Relaxed structures: C2221 Y3TaO7(010) on I-4 Cu2ZnSnS4(001)

1 cell of Y3TaO7(010) on 2 of Cu2ZnSnS4(001), with [001] along [110]; the film is strained by +2.8% and +2.4% in the plane and −1.6% along its normal. The learned potential PET-MAD placed the film on the substrate, for up to three pairs of terminations. DFT then relaxed up to 6 Å on each side of the interface, with the rest of the substrate held and the rest of the film rigid, and the same atoms of each slab alone.

The interface (20 Cu, 56 O, 40 S, 10 Sn, 8 Ta, 24 Y and 10 Zn atoms), relaxed in r2SCAN+rVV10:
168
Lattice="5.3958 5.3958 0 -5.3958 5.3958 0 0 0 64" pbc="T T F"
Sn -2.011 4.812 7.642
Cu -0.123 2.827 8.561
S 1.45 4.235 8.76
S 3.944 6.588 8.761
S -1.204 6.821 8.843
S -4.053 4.078 8.862
Zn 2.673 2.724 9.932
Cu 0.039 0.102 10.033
Zn 2.616 7.963 10.017
Cu -0.026 5.345 10.094
S -1.45 4.073 11.448
S 4.023 4.155 11.378
S -3.949 6.685 11.432
S 1.371 6.588 11.467
Sn 0.007 2.693 12.774
Cu -2.689 5.389 12.816
Cu 2.738 5.356 12.81
Sn -0.009 8.102 12.758
S -3.968 4.091 14.208
S 1.427 4.091 14.208
S -1.427 6.701 14.208
S 3.968 6.701 14.208
Zn 0 0 15.508
Cu -2.698 2.698 15.508
Cu 2.698 2.698 15.508
Zn 0 5.396 15.508
S 1.305 1.427 16.808
S -1.305 3.968 16.808
S 1.305 6.823 16.808
S -1.305 9.364 16.808
Cu 0 2.698 18.2
Sn -2.698 5.396 18.2
Sn 2.698 5.396 18.2
Cu 0 8.094 18.2
S -1.27 1.393 19.593
S 1.27 4.003 19.593
S -1.27 6.789 19.593
S 1.27 9.399 19.593
Cu 0 0 20.892
Zn -2.698 2.698 20.892
Zn 2.698 2.698 20.892
Cu 0 5.396 20.892
S -1.393 4.125 22.192
S 4.003 4.125 22.192
S -4.003 6.666 22.192
S 1.393 6.666 22.192
Sn 0 2.698 23.585
Cu -2.698 5.396 23.585
Cu 2.698 5.396 23.585
Sn 0 8.094 23.585
S -3.968 4.091 24.977
S 1.427 4.091 24.977
S -1.427 6.701 24.977
S 3.968 6.701 24.977
Zn 0 0 26.277
Cu -2.698 2.698 26.277
Cu 2.698 2.698 26.277
Zn 0 5.396 26.277
S 1.305 1.427 27.577
S -1.305 3.968 27.577
S 1.305 6.823 27.577
S -1.305 9.364 27.577
Sn -2.687 5.406 28.924
Cu -0.018 8.076 28.922
Sn 2.695 5.392 28.996
Cu 0.008 2.71 29.061
S 1.288 9.397 30.232
S -1.277 6.783 30.307
S -1.27 1.326 30.436
S 1.29 4.061 30.498
Zn -2.707 2.75 31.609
Cu -5.244 5.338 31.705
Zn -2.67 8.017 31.713
Cu -0.051 5.498 31.795
S -0.698 8.927 32.92
S 1.145 1.537 33.032
S -1.299 3.924 33.016
S 0.778 7.373 32.968
Cu -2.762 5.44 33.114
O 3.426 6.188 34.123
Sn 1.854 4.858 34.446
Y 5.28 5.419 35.007
Y -2.534 2.644 35.087
O 3.332 4.168 36
O 1.24 9.294 36.1
O 1.516 6.286 36.21
O 1.194 1.459 36.257
O -1.044 3.753 36.386
O 4.114 6.562 36.908
Ta 0.053 2.573 37.425
Ta 2.814 5.226 37.484
Y -2.985 5.361 37.464
Y 0.393 7.779 37.571
O 1.415 3.884 38.12
O -1.278 6.536 38.536
O 4.019 4.351 38.723
O 1.067 1.266 38.789
O 1.812 6.439 38.782
O 1.486 9.25 38.892
O -0.975 3.1 38.981
Y 0.123 5.02 39.829
Y -2.693 8.005 39.816
Y 0.204 10.562 40.213
Y 2.695 7.934 40.252
O 1.429 3.833 41.165
O -1.384 4.199 41.336
O -3.334 6.353 41.258
O 4.128 6.533 41.277
O 0.798 6.708 41.258
O -1.152 8.869 41.338
O 1.43 9.229 41.959
Y -0.11 2.674 42.615
Y 2.969 4.993 42.615
Ta -2.626 5.188 42.611
Ta 0.092 7.873 42.612
O -1.269 6.533 43.266
O 1.43 3.834 43.937
O -1.648 3.952 43.889
O -3.811 5.944 43.932
O 1.272 7.122 43.935
O -0.887 9.111 43.89
O 4.125 6.531 44.055
Y 0.036 5.318 45.004
Y -2.569 7.746 45.003
Y 2.909 7.825 45.367
Y -0.046 10.635 45.364
O -1.268 6.531 46.315
O -0.637 3.655 46.408
O 3.496 4.01 46.408
O 1.43 9.231 46.427
O 1.314 1.501 46.486
O 1.545 6.171 46.487
O 4.128 6.531 47.108
Ta 0.072 2.49 47.761
Ta 2.79 5.176 47.762
Y -2.808 5.372 47.765
Y 0.271 7.691 47.765
O 1.429 3.835 48.416
O 1.05 1.254 49.039
O 1.811 6.413 49.04
O -1.113 3.246 49.082
O 3.97 4.424 49.085
O -1.268 6.532 49.087
O 1.427 9.229 49.205
Y 0.097 5.091 50.167
Y -2.634 7.974 50.169
Y 2.639 7.948 50.54
Y 0.218 10.512 50.541
O 1.429 3.836 51.531
O -3.296 6.282 51.496
O 0.748 6.788 51.49
O -1.387 4.185 51.592
O -1.154 8.884 51.596
O 4.127 6.532 51.853
O 1.428 9.23 52.273
Y -0.044 2.799 52.872
Y 2.907 4.865 52.877
Ta -2.671 5.168 52.969
Ta 0.132 7.893 52.97
O -1.268 6.531 53.466
O -1.508 4.01 54.135
O -3.809 6.153 54.13
O 1.276 6.906 54.125
O -1.026 9.052 54.141
O 1.431 3.829 54.387
Y -0.062 5.415 55.107
Y -2.472 7.642 55.112
O -1.262 6.531 56.361

The strained slab of C2221 Y3TaO7(010) alone (56 O, 8 Ta and 24 Y atoms), relaxed in r2SCAN+rVV10:
88
Lattice="5.3958 5.3958 0 -5.3958 5.3958 0 0 0 35.84" pbc="T T F"
O 4.149 6.514 6.761
Y 5.262 5.31 8
Y 3.044 7.737 7.99
O 1.46 9.225 8.764
O 1.273 1.363 8.977
O -0.832 3.655 8.95
O 3.767 3.989 8.991
O 1.632 6.292 8.973
O 4.147 6.529 9.645
Ta 0.115 2.526 10.143
Ta 2.786 5.137 10.15
Y 0.428 7.746 10.244
Y -2.93 5.312 10.26
O 1.449 3.831 10.826
O -1.251 6.532 11.261
O 1.088 1.253 11.524
O 1.802 6.414 11.518
O -1.015 3.169 11.601
O 3.89 4.523 11.629
O 1.438 9.227 11.602
Y 0.155 5.038 12.565
Y -2.658 8.027 12.569
Y 2.701 7.903 12.953
Y 0.191 10.556 12.962
O 1.445 3.833 13.902
O -3.319 6.353 13.995
O 4.144 6.533 14.014
O 0.813 6.708 13.995
O -1.368 4.199 14.073
O -1.137 8.869 14.074
O 1.446 9.229 14.695
Ta -2.61 5.188 15.348
Ta 0.108 7.873 15.349
Y -0.094 2.675 15.352
Y 2.984 4.993 15.352
O -1.253 6.533 16.003
O -1.632 3.952 16.626
O -0.871 9.111 16.627
O 1.446 3.835 16.674
O -3.795 5.944 16.669
O 1.288 7.122 16.672
O 4.14 6.531 16.791
Y 0.051 5.318 17.741
Y -2.553 7.746 17.74
Y 2.924 7.825 18.104
Y -0.031 10.635 18.101
O -0.621 3.655 19.144
O 3.511 4.01 19.145
O -1.253 6.531 19.052
O 1.329 1.501 19.223
O 1.561 6.171 19.224
O 1.446 9.231 19.164
O 4.144 6.531 19.845
Ta 0.088 2.49 20.498
Ta 2.806 5.176 20.499
Y -2.792 5.372 20.501
Y 0.286 7.691 20.502
O 1.445 3.835 21.153
O 1.066 1.254 21.776
O -1.097 3.246 21.819
O 3.985 4.424 21.822
O 1.827 6.413 21.777
O -1.252 6.533 21.824
O 1.443 9.229 21.941
Y 0.112 5.091 22.904
Y -2.619 7.974 22.906
Y 2.654 7.949 23.277
Y 0.233 10.512 23.278
O -3.281 6.282 24.233
O 0.763 6.788 24.227
O 1.445 3.836 24.267
O -1.371 4.185 24.329
O -1.138 8.885 24.333
O 4.142 6.532 24.59
O 1.443 9.23 25.01
Y -0.028 2.799 25.608
Y 2.922 4.865 25.613
Ta -2.655 5.168 25.705
Ta 0.148 7.893 25.707
O -1.253 6.531 26.203
O -1.493 4.01 26.872
O -3.794 6.153 26.867
O 1.291 6.906 26.862
O -1.01 9.052 26.878
O 1.447 3.829 27.124
Y -0.046 5.415 27.844
Y -2.457 7.642 27.849
O -1.247 6.531 29.098

The interface (20 Cu, 56 O, 40 S, 10 Sn, 8 Ta, 24 Y and 10 Zn atoms), relaxed in r2SCAN+rVV10:
168
Lattice="5.3958 5.3958 0 -5.3958 5.3958 0 0 0 61.44" pbc="T T F"
Cu 2.668 2.717 6.626
Zn 0.033 10.752 6.798
S -1.291 3.991 7.186
S 1.276 6.786 7.181
S 1.306 1.464 7.582
S -1.312 9.31 7.577
Cu -0.228 2.874 8.799
Sn -2.445 5.202 8.773
Sn 2.458 5.595 8.764
Cu 0.237 7.917 8.796
S -1.304 1.371 10.17
S 1.247 4.002 10.167
S -1.238 6.794 10.173
S 1.303 9.428 10.166
Zn 2.698 2.699 11.447
Zn -2.701 2.701 11.476
Cu 0.001 5.392 11.49
Cu 5.391 5.397 11.459
S -1.393 4.125 12.767
S 4.003 4.125 12.767
S -4.003 6.666 12.767
S 1.393 6.666 12.767
Sn 0 2.698 14.159
Cu -2.698 5.396 14.159
Cu 2.698 5.396 14.159
Sn 0 8.094 14.159
S -3.968 4.091 15.551
S 1.427 4.091 15.551
S -1.427 6.701 15.551
S 3.968 6.701 15.551
Zn 0 0 16.851
Cu -2.698 2.698 16.851
Cu 2.698 2.698 16.851
Zn 0 5.396 16.851
S 1.305 1.427 18.151
S -1.305 3.968 18.151
S 1.305 6.823 18.151
S -1.305 9.364 18.151
Cu 0 2.698 19.543
Sn -2.698 5.396 19.543
Sn 2.698 5.396 19.543
Cu 0 8.094 19.543
S -1.27 1.393 20.936
S 1.27 4.003 20.936
S -1.27 6.789 20.936
S 1.27 9.399 20.936
Cu 0 0 22.235
Zn -2.698 2.698 22.235
Zn 2.698 2.698 22.235
Cu 0 5.396 22.235
S -1.393 4.125 23.535
S 4.003 4.125 23.535
S -4.003 6.666 23.535
S 1.393 6.666 23.535
Sn 0 2.698 24.928
Cu -2.698 5.396 24.928
Cu 2.698 5.396 24.928
Sn 0 8.094 24.928
S -3.968 4.091 26.32
S 1.427 4.091 26.32
S -1.427 6.701 26.32
S 3.968 6.701 26.32
Zn 0.088 5.494 27.642
Cu 2.59 7.986 27.613
Cu -2.65 8.138 27.621
Zn -0.045 10.732 27.624
S -1.46 4.093 28.7
S 1.314 1.407 28.832
S -1.252 9.299 29.024
S 1.396 6.742 29.072
Cu -0.084 2.784 29.822
Sn -2.673 5.447 30.292
Cu 0.036 7.974 30.422
Sn 2.836 5.244 30.604
S 0.905 4.011 31.424
S -1.288 1.792 31.46
S -1.467 6.866 31.847
S 1.265 9.49 31.794
O 3.643 4.524 32.458
Cu 0.005 5.56 32.787
Zn 2.616 8.089 32.935
Y 2.354 3.299 33.579
Y 4.996 5.653 33.595
O 1.048 5.193 34.472
O 0.842 1.896 34.628
O 3.197 7.261 34.612
O -1.596 7.439 34.81
O 0.786 9.591 34.875
O 3.58 4.629 35.314
Ta 2.142 5.901 35.835
Ta -0.481 8.622 35.924
Y -0.626 2.879 36.046
Y -3.085 6.225 36.012
O 0.838 7.248 36.58
O -1.868 4.549 37.038
O 1.394 4.7 37.173
O 3.417 6.865 37.19
O -1.752 7.628 37.303
O 0.829 1.821 37.398
O 0.095 9.675 37.446
Y -0.397 5.973 38.291
Y 2.007 8.545 38.295
Y -0.505 0.598 38.715
Y 2.142 3.101 38.695
O 0.813 7.252 39.636
O -1.708 2.488 39.728
O 3.513 4.553 39.747
O -2.063 6.62 39.728
O 0.453 4.438 39.808
O -4.218 4.669 39.806
O 0.813 1.855 40.429
Ta -0.543 3.193 41.082
Y 1.973 5.712 41.085
Ta -3.228 5.911 41.081
Y -0.346 8.791 41.085
O -1.883 4.554 41.736
O -1.294 2.013 42.405
O 0.695 4.172 42.36
O -4.464 4.933 42.359
O -2.472 7.096 42.402
O 0.814 7.251 42.407
O 3.511 4.556 42.525
Y -3.098 3.25 43.474
Y -0.67 5.854 43.473
Y 2.219 3.332 43.835
Y 4.804 5.772 43.838
O -1.885 4.554 44.785
O 0.815 1.855 44.897
O 0.99 5.186 44.878
O 0.635 9.318 44.878
O 3.151 7.136 44.958
O -1.52 7.367 44.956
O 3.511 4.553 45.578
Y -0.725 3.014 46.235
Ta 2.155 5.891 46.232
Y -3.044 6.093 46.235
Ta -0.53 8.609 46.231
O 0.815 7.252 46.886
O 3.393 6.87 47.51
O -1.766 7.631 47.509
O -1.884 4.553 47.557
O 1.404 4.711 47.555
O 0.226 9.794 47.552
O 0.813 1.858 47.675
Y -0.442 5.92 48.639
Y 2.07 8.584 48.637
Y -0.468 0.647 49.01
Y 2.096 3.067 49.012
O -1.628 2.538 49.961
O -2.134 6.582 49.967
O 0.815 7.252 50.001
O 0.468 4.439 50.067
O -4.231 4.672 50.062
O 3.511 4.555 50.323
O 0.814 1.857 50.743
Y 1.845 5.775 51.347
Y -0.222 8.725 51.342
Ta -0.523 3.153 51.441
Ta -3.248 5.956 51.439
O -1.885 4.554 51.936
O -1.51 2.01 52.595
O 0.636 4.311 52.611
O -4.406 4.794 52.606
O -2.264 7.095 52.6
O 0.809 7.25 52.857
Y -3.001 3.347 53.577
Y -0.774 5.758 53.583
O -1.885 4.548 54.832
